Relaxed structures from a DFT study of F on O's site next to interstitial H in LaAlO3 (R-3c)

They can include metastable forms and reference structures, such as a clean host or a free molecule. Learned potentials proposed many of the starting structures, and made any amorphous part.

A periodic cell (Al32FHLa32O95, charge +2), relaxed in HSE06:
161
Lattice="0 0 -13.0697 0 -12.3752 4.3566 -10.7172 6.1876 4.3566" pbc="T T T"
O -1.427 -0.635 -11.936
Al -5.356 3.091 -10.89
Al -2.701 -1.478 -10.826
O -0.134 -4.672 -9.76
O -1.29 -2.245 -9.843
La -2.546 -4.695 -9.709
O -2.891 -0.031 -9.734
Al -5.346 -3.025 -8.677
O -2.496 -6.166 -7.654
O -5.141 -1.498 -7.672
O -7.888 3.114 -7.655
La -2.67 -10.814 -7.628
O -1.407 -8.636 -7.629
O -4.082 -8.35 -7.591
La -5.344 -6.215 -7.583
O -4.087 -3.991 -7.634
O -6.752 -3.695 -7.611
O -1.399 -3.713 -7.594
La -2.656 -1.542 -7.591
O -6.77 0.646 -7.633
O -1.417 0.651 -7.619
O -9.451 0.93 -7.602
O -4.092 0.97 -7.572
La -10.616 3.101 -7.634
O -9.448 5.292 -7.627
Al -0.007 -9.291 -6.536
Al -2.68 -4.641 -6.523
Al -10.707 -0.005 -6.537
Al -5.355 0.008 -6.534
Al -0.007 -0.001 -6.541
O -1.277 -10.243 -5.49
O -3.949 -5.579 -5.476
O -6.623 -0.954 -5.493
O -1.266 -0.943 -5.477
O -9.301 -0.663 -5.455
La -2.678 1.544 -5.452
O -9.312 3.709 -5.481
O -3.953 -9.932 -5.442
O -0.186 -7.762 -5.407
O -5.537 -7.747 -5.428
La -2.681 -7.744 -5.437
O -6.622 -5.286 -5.446
O -1.273 -5.289 -5.434
La -10.712 -3.102 -5.44
O -8.219 -3.123 -5.422
La -5.362 -3.1 -5.44
O -2.858 -3.115 -5.417
O -3.941 -0.646 -5.444
La -8.037 1.536 -5.44
O -5.561 1.51 -5.402
Al -5.356 -6.188 -4.354
Al -8.033 -1.554 -4.368
Al -2.678 -1.548 -4.362
Al -10.705 3.097 -4.356
Al -5.353 3.082 -4.371
Al -2.685 -10.822 -4.347
Al -0.008 -6.185 -4.346
La -5.361 -9.278 -3.267
La -0.004 -9.276 -3.276
O -2.481 -9.246 -3.317
O -4.094 -7.088 -3.268
O -10.543 -4.628 -3.305
La -8.047 -4.635 -3.281
O -5.167 -4.622 -3.281
La -2.675 -4.634 -3.28
O -6.769 -2.452 -3.279
O -1.415 -2.45 -3.264
O -7.86 0.023 -3.303
La -5.364 0.007 -3.282
O -2.495 0.008 -3.283
O -9.437 2.211 -3.265
O -4.079 2.194 -3.279
La -8.064 4.626 -3.273
O -10.56 4.667 -3.318
O -6.768 -6.794 -3.238
O -1.418 -6.774 -3.207
O -9.446 -2.159 -3.235
O -4.086 -2.157 -3.235
La -10.692 -0.01 -3.246
O -6.758 2.501 -3.224
Al -8.034 -7.732 -2.18
Al -2.691 -7.746 -2.177
Al -5.358 -3.091 -2.193
Al -0.006 -3.094 -2.172
Al -8.035 1.555 -2.177
O -3.954 -8.714 -1.153
La -2.671 -1.495 -1.16
O -0.157 -10.849 -1.061
O -6.631 -8.388 -1.095
O -1.278 -8.384 -1.082
La -10.709 -6.186 -1.093
O -8.211 -6.208 -1.062
La -5.406 -6.201 -1.123
O -6.63 -4.021 -1.115
O -1.295 -4.038 -1.088
O -9.313 -3.751 -1.094
O -5.549 -1.555 -1.077
La -8.071 -1.54 -1.113
O -9.317 0.606 -1.126
O -3.959 0.621 -1.129
O -6.634 0.904 -1.083
La -10.712 3.086 -1.078
La -5.358 3.063 -1.08
O -2.921 -6.24 -1.012
O -3.94 -3.71 -1.036
O -0.189 -1.576 -1.05
O -8.227 3.067 -1.049
Al -0.004 -9.278 -0.002
Al -2.709 -4.716 -0.031
Al -8.047 -4.649 -0.003
Al -5.358 0.017 -0.011
Al -0.006 -0.006 -0.001
Al -8.033 4.637 -0.006
O -5.133 -7.712 1.006
F -2.476 -3.052 1.033
La -5.454 -2.973 0.968
O -1.398 -9.9 1.124
La -2.647 -7.77 1.097
O -6.768 -5.555 1.098
O -1.444 -5.489 1.122
O -9.452 -5.253 1.115
O -7.883 -3.074 1.059
O -9.452 -0.891 1.089
O -4.065 -0.927 1.063
O -6.758 -0.625 1.111
O -10.54 1.574 1.068
La -8.043 1.553 1.084
O -5.173 1.557 1.065
O -6.762 3.74 1.083
O -9.446 4.042 1.127
O -4.111 -5.113 1.243
Al -5.38 -6.314 2.125
Al -2.678 -10.825 2.173
Al -8.047 -1.54 2.181
H -4.835 -4.486 2.666
O -6.621 -7.152 3.215
O -1.273 -7.112 3.24
O -3.945 -2.57 3.164
O -9.313 -2.475 3.238
O -6.635 2.163 3.234
O -1.28 -11.488 3.276
O -2.854 -9.3 3.291
O -9.304 -6.841 3.256
O -3.963 -6.832 3.266
O -5.543 -4.658 3.315
La -8.113 -4.639 3.254
O -6.62 -2.19 3.266
La -10.708 -0.004 3.259
O -8.214 -0.015 3.287
La -5.39 0.028 3.275
O -9.316 2.446 3.275
Al -2.681 -7.744 4.357
Al -8.035 1.544 4.352
La -10.706 -6.182 5.443
O -7.841 -6.16 5.395
O -9.439 -3.984 5.434
O -10.561 -1.515 5.41
La -8.048 -1.546 5.449
Al -8.029 -4.639 6.524
La -8.035 -7.732 7.609
O -9.31 -5.586 7.578

A periodic cell (Al32FHLa32O95), relaxed in HSE06:
161
Lattice="0 0 -13.0697 0 -12.3752 4.3566 -10.7172 6.1876 4.3566" pbc="T T T"
O -0.12 -4.597 -9.89
O -2.807 0.035 -9.866
La -0.064 -0.029 -9.948
O -1.251 -2.165 -9.814
La -5.356 0.018 -9.807
O -1.235 -7.062 -9.743
O -3.914 -2.424 -9.744
O -6.599 2.217 -9.746
Al -5.361 -3.09 -8.711
Al -0.033 -3.128 -8.695
Al -2.684 1.53 -8.707
O -1.491 -3.894 -7.75
O -4.139 0.871 -7.688
O -1.438 -8.695 -7.63
O -2.574 -6.269 -7.559
La -0.019 -6.205 -7.624
O -4.141 -4.049 -7.611
O -5.225 -1.589 -7.566
La -2.688 -1.596 -7.632
O -6.812 0.601 -7.619
O -1.467 0.556 -7.604
La -5.373 3.079 -7.625
O -9.496 5.229 -7.625
O -7.93 3.049 -7.548
O -0.077 -1.788 -7.405
Al 0 -9.284 -6.519
Al -2.695 -4.67 -6.544
Al -0.106 -0.119 -6.48
Al -5.363 -0.006 -6.537
O -5.501 -7.698 -5.507
La -2.687 -7.741 -5.453
O -0.148 -7.696 -5.504
O -6.601 -5.245 -5.455
O -8.188 -3.059 -5.499
La -5.363 -3.093 -5.452
O -2.803 -3.061 -5.516
La -2.687 1.539 -5.453
O -5.499 1.583 -5.503
O -1.25 -10.16 -5.39
O -3.923 -9.882 -5.447
La -8.036 -7.726 -5.447
O -9.273 -5.519 -5.391
O -3.916 -5.529 -5.39
O -1.249 -5.261 -5.448
La -10.71 -3.084 -5.448
La -0.016 -3.135 -5.419
O -6.601 -0.879 -5.395
O -9.287 -0.611 -5.446
O -3.922 -0.602 -5.446
La -8.053 1.541 -5.445
O -1.263 -0.858 -5.29
O -9.297 3.819 -5.331
Al -5.362 -6.194 -4.364
Al -0.004 -6.192 -4.357
Al -8.039 -1.554 -4.354
Al -5.367 3.089 -4.363
Al -2.699 -1.556 -4.339
La -0.038 -9.235 -3.264
O -4.133 -7.15 -3.266
O -6.813 -6.87 -3.338
O -1.449 -6.879 -3.326
La -2.692 -4.663 -3.268
La -8.026 -4.646 -3.253
O -6.797 -2.496 -3.269
O -9.472 -2.238 -3.301
O -4.142 -2.217 -3.332
La -5.369 -0.001 -3.27
La -0.011 0 -3.262
O -9.482 2.111 -3.283
O -4.133 2.156 -3.26
O -6.811 2.407 -3.339
La -8.032 4.582 -3.266
O -2.563 -9.341 -3.199
O -10.567 -4.686 -3.206
O -5.207 -4.685 -3.236
O -1.476 -2.522 -3.238
O -7.898 -0.042 -3.225
O -2.57 -0.049 -3.181
Al -8.05 -7.719 -2.164
Al -2.693 -7.743 -2.178
Al -5.352 -3.095 -2.188
Al -0.013 -3.097 -2.175
Al -8.044 1.536 -2.186
Al -2.686 1.546 -2.182
O -0.127 -10.82 -1.2
O -2.821 -6.154 -1.154
O -8.155 -6.101 -1.164
O -0.147 -1.503 -1.157
O -8.172 3.129 -1.155
O -6.608 -8.339 -1.098
O -1.237 -8.341 -1.097
La -5.374 -6.192 -1.103
O -6.555 -4.011 -1.093
O -3.893 -3.686 -1.114
La -8.02 -1.512 -1.078
O -5.503 -1.508 -1.118
La -2.681 -1.536 -1.096
O -6.594 0.95 -1.11
O -3.92 -8.609 -1.023
O -1.216 -3.983 -1.008
O -9.3 -3.702 -1.007
O -9.283 0.681 -1.035
O -3.914 0.679 -1.03
Al -2.683 -4.652 -0.01
Al -7.959 -4.519 0.006
Al -5.356 0.032 0.006
Al 0.001 0 -0.025
Al -8.055 4.644 -0.013
F -9.687 -5.973 0.82
O -7.602 -2.866 0.939
O -1.448 -9.975 1.005
O -4.159 -5.323 1.001
O -1.444 -0.675 1.023
O -9.509 3.972 1.013
O -5.27 -7.763 1.131
La -2.696 -7.751 1.08
O -6.881 -5.559 1.13
O -1.467 -5.609 1.097
La -5.294 -3.076 1.086
O -2.549 -3.141 1.14
La -0.009 -3.123 1.082
O -9.472 -0.929 1.084
O -4.108 -0.925 1.094
O -6.774 -0.493 1.107
La -8.052 1.565 1.095
O -5.182 1.56 1.116
La -2.699 1.555 1.081
O -6.819 3.703 1.097
O -10.595 1.498 1.155
H -9.026 -4.287 1.431
Al -5.38 -6.181 2.174
Al -0.006 -6.197 2.171
Al -2.688 -1.555 2.175
Al -7.995 -1.506 2.157
O -2.814 -9.242 3.202
O -9.281 -6.79 3.22
O -3.918 -6.798 3.239
O -5.482 -4.605 3.222
O -8.204 0.037 3.237
O -1.232 -11.415 3.264
La -5.361 -9.275 3.27
O -6.593 -7.064 3.332
La -2.684 -4.657 3.261
La -8.013 -4.626 3.306
O -9.253 -2.445 3.268
O -6.59 -2.127 3.279
La -10.712 -0.004 3.264
O -9.272 2.51 3.26
Al -10.711 -3.111 4.328
Al -2.686 -7.742 4.35
Al -8.048 1.546 4.359
O -4.133 -8.401 5.379
La -5.366 -6.198 5.44
O -9.488 -4.043 5.439
O -6.806 -3.752 5.404
La -8.039 -1.547 5.434
O -9.5 0.869 5.38
O -7.921 -6.223 5.491
O -10.577 -1.596 5.482
Al -5.362 -9.275 6.53
Al -8.044 -4.639 6.539

A periodic cell (Al32FHLa32O95), relaxed in HSE06:
161
Lattice="0 0 -13.0697 0 -12.3752 4.3566 -10.7172 6.1876 4.3566" pbc="T T T"
O -0.115 -4.582 -9.863
La -0.064 -0.029 -9.929
La -0.003 -9.266 -9.797
La -2.671 -4.625 -9.797
O -1.241 -2.159 -9.811
La -5.348 0.003 -9.791
O -2.774 0.032 -9.832
O -1.239 -7.06 -9.75
O -3.912 -2.409 -9.739
O -6.594 2.227 -9.738
Al -2.684 -7.73 -8.706
Al -5.344 -3.085 -8.707
O -1.447 -3.778 -7.688
O -4.077 0.856 -7.663
O -1.431 -8.672 -7.624
La -5.352 -6.193 -7.624
O -2.541 -6.23 -7.567
La -0.001 -6.193 -7.621
O -4.118 -4.048 -7.627
O -5.203 -1.582 -7.569
La -2.646 -1.535 -7.606
O -6.781 0.595 -7.639
O -1.327 0.667 -7.62
La -5.362 3.094 -7.63
O -9.485 5.233 -7.632
O -7.923 3.029 -7.546
Al -8.037 -4.632 -6.533
Al -2.681 -4.643 -6.534
Al -10.715 0.008 -6.531
Al -5.353 -0.003 -6.534
O -5.465 -7.691 -5.542
O -0.125 -7.697 -5.495
O -6.591 -5.232 -5.453
O -1.235 -5.243 -5.45
La -5.351 -3.079 -5.455
O -2.833 -3.069 -5.496
O -8.179 -3.046 -5.497
La -8.037 1.556 -5.453
O -5.499 1.59 -5.511
O -1.248 -10.141 -5.41
O -3.921 -9.896 -5.443
La -2.677 -7.735 -5.447
O -9.269 -5.521 -5.393
O -3.91 -5.517 -5.388
La -0.007 -3.089 -5.449
O -6.606 -0.865 -5.399
O -1.269 -0.941 -5.395
O -9.282 -0.591 -5.431
O -3.934 -0.607 -5.43
La -2.737 1.571 -5.404
O -9.265 3.848 -5.361
Al -5.35 -6.2 -4.376
Al -8.035 -1.545 -4.352
Al -5.364 3.095 -4.356
Al -2.657 -10.816 -4.346
Al -2.688 -1.551 -4.348
Al -10.712 3.114 -4.344
O -6.777 -6.963 -3.43
O -4.115 -7.134 -3.27
O -1.438 -6.859 -3.319
La -8.015 -4.65 -3.316
La -2.684 -4.648 -3.268
O -6.786 -2.489 -3.274
O -9.467 -2.224 -3.303
O -4.122 -2.215 -3.325
La -5.37 -0.003 -3.261
O -9.467 2.146 -3.277
O -4.128 2.15 -3.262
O -6.797 2.394 -3.327
La -8.019 4.57 -3.251
O -2.557 -9.306 -3.215
La -0.035 -9.234 -3.247
O -10.579 -4.682 -3.221
O -5.239 -4.696 -3.204
O -1.46 -2.499 -3.245
O -7.895 -0.048 -3.199
O -2.535 -0.011 -3.215
La -0.015 0.01 -3.24
O -10.62 4.587 -3.154
Al -8.011 -7.724 -2.206
Al -2.685 -7.728 -2.172
Al -10.707 -3.098 -2.172
Al -5.34 -3.079 -2.185
Al -0.002 -3.093 -2.181
Al -8.039 1.536 -2.173
Al -0.056 -12.341 -2.055
O -7.94 -6.063 -1.36
O -5.477 -1.48 -1.156
O -8.182 3.148 -1.158
O -6.595 -8.347 -1.095
O -1.253 -8.336 -1.078
La -5.355 -6.194 -1.106
La -0.004 -6.189 -1.079
O -2.801 -6.141 -1.148
O -9.274 -3.725 -1.067
O -3.889 -3.679 -1.11
La -8.033 -1.552 -1.089
La -2.678 -1.533 -1.09
O -0.144 -1.519 -1.131
O -6.603 0.959 -1.075
O -3.931 -8.585 -1.025
O -1.214 -3.976 -1.017
O -6.534 -3.89 -1.012
O -9.272 0.675 -1.033
O -3.916 0.677 -1.024
O -0.417 -10.899 -0.826
Al -7.932 -4.633 -0.105
Al -0.04 -9.284 0.049
Al -2.679 -4.636 -0.005
Al -10.715 0.006 0
Al -5.36 0.004 0.004
F -9.274 -5.778 0.531
O -4.135 -5.315 1.011
O -6.804 -0.691 1.032
O -1.447 -0.67 1.037
O -9.499 3.984 1.014
La -2.699 -7.714 1.11
O -6.812 -5.598 1.071
O -1.446 -5.575 1.104
O -7.911 -3.171 1.127
La -5.354 -3.091 1.092
O -2.553 -3.128 1.141
O -9.474 -0.94 1.092
O -4.123 -0.935 1.109
O -10.579 1.51 1.144
La -8.046 1.53 1.093
O -6.813 3.685 1.086
O -1.471 -9.818 1.18
O -5.241 -7.782 1.158
O -5.227 1.506 1.153
H -9.723 -4.667 2.018
Al -2.688 -10.805 2.204
Al -5.366 -6.181 2.17
Al -8.049 -1.57 2.175
Al -2.69 -1.553 2.179
Al -5.359 3.093 2.177
O -9.272 -6.742 3.241
O -5.476 -4.587 3.199
O -8.18 0.025 3.216
O -1.241 -11.428 3.277
La -5.361 -9.272 3.282
O -2.869 -9.249 3.271
O -6.592 -7.051 3.332
O -3.916 -6.774 3.264
La -7.991 -4.613 3.311
O -9.313 -2.46 3.309
O -6.607 -2.153 3.271
O -9.263 2.497 3.253
Al -10.715 6.186 4.34
Al -8.046 -7.72 4.353
Al -8.036 1.542 4.355
La -2.692 -10.81 5.442
O -4.125 -8.405 5.397
O -6.788 -3.748 5.41
La -8.049 -1.55 5.449
O -9.478 0.875 5.387
La -10.714 3.075 5.429
O -7.895 -6.219 5.501
O -9.479 -4.019 5.475
O -10.555 -1.554 5.491
La -8.023 -7.737 7.607

A periodic cell (Al32FHLa32O95, charge +2), relaxed in DD-r2SCAN (22.6% exact exchange):
161
Lattice="0 0 -13.0462 0 -12.3347 4.3487 -10.6821 6.1673 4.3487" pbc="T T T"
O -1.401 -0.673 -11.913
Al -5.339 3.08 -10.868
Al -2.691 -1.477 -10.807
O -1.308 -2.278 -9.823
La -2.53 -4.676 -9.689
O -0.098 -4.66 -9.735
O -2.841 -0.036 -9.715
Al -5.33 -3.018 -8.661
O -5.167 -1.492 -7.662
La -2.662 -10.779 -7.613
O -1.38 -8.569 -7.613
O -4.047 -8.356 -7.571
La -5.33 -6.197 -7.567
O -2.527 -6.145 -7.64
O -4.049 -3.938 -7.62
O -6.707 -3.721 -7.593
O -1.371 -3.733 -7.573
La -2.651 -1.538 -7.575
O -6.724 0.685 -7.617
O -1.388 0.688 -7.605
O -9.397 0.897 -7.579
O -4.055 0.93 -7.554
La -10.59 3.09 -7.618
O -7.898 3.107 -7.644
La -5.342 3.085 -7.608
O -9.396 5.313 -7.611
Al -0.007 -9.261 -6.522
Al -2.671 -4.626 -6.508
Al -10.67 -0.005 -6.523
Al -5.337 0.007 -6.521
Al -0.007 -0.001 -6.526
O -1.296 -10.174 -5.48
O -3.959 -5.528 -5.468
O -6.624 -0.916 -5.485
O -1.285 -0.907 -5.47
O -9.303 3.729 -5.472
O -3.963 -9.941 -5.43
O -5.479 -7.726 -5.41
La -2.671 -7.717 -5.425
O -0.146 -7.738 -5.392
O -6.623 -5.309 -5.434
O -1.292 -5.312 -5.422
La -10.675 -3.092 -5.429
O -8.149 -3.115 -5.407
La -5.344 -3.089 -5.428
O -2.809 -3.108 -5.401
O -9.294 -0.701 -5.441
O -3.953 -0.686 -5.433
La -8.007 1.532 -5.429
O -5.499 1.504 -5.388
La -2.67 1.54 -5.439
Al -8.006 -1.549 -4.358
Al -2.669 -1.543 -4.352
Al -5.336 3.073 -4.36
Al -2.677 -10.787 -4.338
Al -5.339 -6.168 -4.344
Al -0.009 -6.165 -4.336
Al -10.668 3.087 -4.345
O -2.515 -9.215 -3.31
La -0.007 -9.247 -3.266
O -4.058 -7.024 -3.258
O -10.55 -4.612 -3.298
La -8.021 -4.621 -3.272
O -5.189 -4.604 -3.277
La -2.667 -4.62 -3.271
O -6.723 -2.404 -3.272
O -1.387 -2.401 -3.256
O -7.874 0.025 -3.298
La -5.347 0.005 -3.273
O -2.528 0.013 -3.281
O -9.384 2.243 -3.256
O -4.044 2.228 -3.268
La -8.037 4.611 -3.265
O -10.563 4.654 -3.314
O -6.724 -6.805 -3.226
O -1.392 -6.786 -3.196
O -9.393 -2.187 -3.224
O -4.05 -2.184 -3.223
La -10.657 -0.013 -3.238
O -6.714 2.46 -3.214
Al -8.009 -7.707 -2.174
Al -2.681 -7.72 -2.17
Al -5.342 -3.08 -2.186
Al -0.006 -3.083 -2.166
Al -8.008 1.55 -2.171
La -2.66 -1.492 -1.152
O -0.121 -10.817 -1.053
O -3.962 -8.649 -1.149
O -6.631 -8.398 -1.09
O -1.296 -8.396 -1.078
La -10.673 -6.162 -1.088
O -8.146 -6.191 -1.053
La -5.383 -6.178 -1.118
O -6.632 -3.976 -1.117
O -1.314 -3.985 -1.086
O -9.306 -3.779 -1.089
O -5.493 -1.552 -1.071
La -8.043 -1.533 -1.108
O -9.307 0.638 -1.123
O -3.965 0.648 -1.126
O -6.633 0.863 -1.081
La -10.677 3.077 -1.075
La -5.342 3.056 -1.076
O -2.868 -6.22 -1.004
O -3.952 -3.737 -1.031
O -0.146 -1.572 -1.045
O -8.158 3.056 -1.042
Al -0.004 -9.247 0
Al -2.697 -4.698 -0.026
Al -8.021 -4.633 -0.001
Al -5.341 0.016 -0.009
Al -0.005 -0.007 0.001
Al -8.008 4.622 -0.003
O -5.158 -7.682 1.005
La -5.441 -2.97 0.972
F -2.51 -3.041 1.032
O -1.373 -9.897 1.128
La -2.642 -7.747 1.099
O -6.721 -5.491 1.098
O -1.412 -5.427 1.12
O -9.399 -5.268 1.119
O -7.892 -3.059 1.053
O -4.035 -0.894 1.064
O -9.4 -0.849 1.09
O -6.718 -0.651 1.115
La -8.02 1.548 1.084
O -10.548 1.571 1.066
O -5.193 1.553 1.061
O -6.716 3.768 1.083
O -9.393 3.993 1.13
O -4.072 -5.127 1.248
Al -5.364 -6.288 2.125
Al -2.67 -10.79 2.172
Al -8.022 -1.535 2.179
H -4.798 -4.474 2.663
O -6.623 -7.09 3.209
O -1.29 -7.057 3.232
O -3.955 -2.532 3.154
O -9.305 -2.437 3.229
O -6.635 2.186 3.225
O -1.297 -11.489 3.271
O -2.806 -9.273 3.293
O -9.298 -6.857 3.253
O -3.973 -6.849 3.263
La -8.08 -4.624 3.253
O -5.49 -4.648 3.317
O -6.622 -2.226 3.26
La -10.673 -0.002 3.257
O -8.149 -0.02 3.291
La -5.37 0.028 3.268
O -9.308 2.397 3.27
Al -8.009 1.539 4.346
Al -2.672 -7.718 4.352
La -10.672 -6.165 5.435
O -7.859 -6.138 5.386
O -9.387 -3.931 5.428
O -10.564 -1.506 5.397
La -8.021 -1.542 5.44
Al -8.004 -4.625 6.515
La -8.009 -7.706 7.6
O -9.302 -5.533 7.565

A periodic cell (Al32FHLa32O95), relaxed in DD-r2SCAN (22.6% exact exchange):
161
Lattice="0 0 -13.0462 0 -12.3347 4.3487 -10.6821 6.1673 4.3487" pbc="T T T"
O -0.08 -4.59 -9.865
La -0.058 -0.031 -9.918
O -1.265 -2.194 -9.798
O -2.761 0.029 -9.847
O -1.252 -7.012 -9.741
O -3.921 -2.387 -9.74
O -6.596 2.235 -9.744
Al -0.027 -3.117 -8.685
Al -2.668 1.526 -8.698
O -1.45 -3.91 -7.726
O -4.084 0.831 -7.664
O -1.402 -8.629 -7.625
O -2.595 -6.242 -7.557
La -0.01 -6.184 -7.615
O -4.095 -3.999 -7.608
O -5.24 -1.58 -7.563
La -2.677 -1.584 -7.621
O -6.757 0.636 -7.613
O -1.413 0.598 -7.612
La -5.347 3.071 -7.616
O -9.434 5.247 -7.619
O -7.93 3.043 -7.548
O -0.105 -1.767 -7.414
Al -2.679 -4.654 -6.536
Al -0.095 -0.115 -6.477
Al -5.339 -0.008 -6.529
O -5.444 -7.68 -5.493
O -0.107 -7.677 -5.49
O -8.12 -3.055 -5.485
O -2.755 -3.058 -5.503
O -5.437 1.571 -5.492
O -1.27 -10.095 -5.4
O -3.931 -9.888 -5.434
La -2.674 -7.718 -5.446
O -9.263 -5.472 -5.394
O -3.924 -5.482 -5.395
O -6.598 -5.267 -5.445
O -1.262 -5.279 -5.439
La -5.342 -3.087 -5.445
La -0.012 -3.126 -5.42
O -6.603 -0.845 -5.4
O -9.277 -0.65 -5.435
O -3.931 -0.641 -5.435
La -8.02 1.529 -5.442
La -2.674 1.531 -5.445
O -1.283 -0.827 -5.308
O -9.287 3.83 -5.34
Al -5.339 -6.175 -4.36
Al -5.34 3.076 -4.36
Al -8.008 -1.551 -4.35
Al -2.684 -1.552 -4.337
La -0.034 -9.209 -3.262
O -4.09 -7.091 -3.267
O -6.759 -6.879 -3.324
O -1.417 -6.879 -3.313
La -7.996 -4.631 -3.252
La -2.676 -4.643 -3.266
O -6.743 -2.451 -3.273
O -9.407 -2.266 -3.285
O -4.095 -2.241 -3.318
La -5.343 -0.002 -3.268
La -0.003 -0.001 -3.263
O -9.421 2.147 -3.28
O -4.087 2.184 -3.263
O -6.754 2.364 -3.326
La -7.985 4.554 -3.266
O -2.581 -9.304 -3.205
O -10.562 -4.669 -3.208
O -5.218 -4.666 -3.241
O -1.438 -2.475 -3.244
O -7.905 -0.038 -3.23
O -2.588 -0.044 -3.191
Al -8.018 -7.697 -2.164
Al -2.679 -7.717 -2.177
Al -10.678 -3.089 -2.162
Al -5.33 -3.087 -2.188
Al -0.006 -3.088 -2.177
Al -8.012 1.528 -2.184
Al -2.67 1.539 -2.181
O -0.094 -10.795 -1.184
O -8.088 -6.093 -1.156
O -0.106 -1.505 -1.152
O -6.604 -8.354 -1.096
O -1.252 -8.351 -1.095
La -5.354 -6.173 -1.104
O -2.774 -6.14 -1.146
O -6.556 -3.971 -1.106
O -3.9 -3.711 -1.111
La -7.992 -1.51 -1.084
O -5.45 -1.511 -1.113
La -2.667 -1.537 -1.098
O -6.591 0.907 -1.107
O -8.103 3.11 -1.148
O -3.926 -8.553 -1.036
O -1.234 -3.942 -1.024
O -9.292 -3.737 -1.003
O -9.271 0.703 -1.048
O -3.921 0.701 -1.045
Al -2.671 -4.636 -0.013
Al -7.932 -4.51 0.001
Al -10.68 -0.005 -0.004
Al -5.333 0.028 0.003
Al -8.021 4.627 -0.016
F -9.611 -5.979 0.824
O -7.604 -2.861 0.931
O -1.412 -9.968 1.015
O -4.12 -5.33 1.007
O -1.411 -0.705 1.025
O -9.446 3.93 1.016
O -5.28 -7.735 1.118
La -2.677 -7.722 1.075
O -1.433 -5.554 1.087
O -6.835 -5.51 1.123
La -5.281 -3.064 1.08
O -2.564 -3.127 1.127
La -0.002 -3.109 1.077
O -9.413 -0.891 1.077
O -4.068 -0.892 1.084
O -6.722 -0.522 1.111
O -10.586 1.498 1.14
La -8.015 1.557 1.088
O -5.191 1.557 1.103
O -6.767 3.724 1.089
H -9.005 -4.282 1.437
Al -7.966 -1.503 2.149
Al -5.358 -6.162 2.167
Al -0.001 -6.177 2.164
Al -2.674 -1.551 2.166
O -2.766 -9.219 3.202
O -9.268 -6.808 3.213
O -3.924 -6.812 3.232
O -5.428 -4.597 3.219
O -9.244 -2.414 3.248
O -8.14 0.029 3.236
O -1.247 -11.417 3.258
La -5.337 -9.249 3.262
O -6.588 -7.016 3.314
La -7.984 -4.612 3.295
La -2.671 -4.643 3.253
O -6.587 -2.159 3.271
La -10.673 -0.006 3.254
La -5.334 0.014 3.254
O -9.26 2.462 3.253
Al -2.671 -7.717 4.339
Al -10.672 -3.102 4.318
Al -5.338 -3.081 4.347
Al -8.016 1.54 4.347
Al -10.677 6.165 4.322
La -2.681 -10.784 5.424
O -4.087 -8.403 5.378
La -5.341 -6.176 5.428
O -9.428 -3.993 5.425
O -6.753 -3.772 5.401
La -8.006 -1.542 5.421
O -9.436 0.837 5.38
O -7.924 -6.2 5.472
O -10.57 -1.585 5.46
Al -5.338 -9.246 6.515
Al -8.012 -4.626 6.523
La -8.007 -7.705 7.605
La -10.672 -3.079 7.603
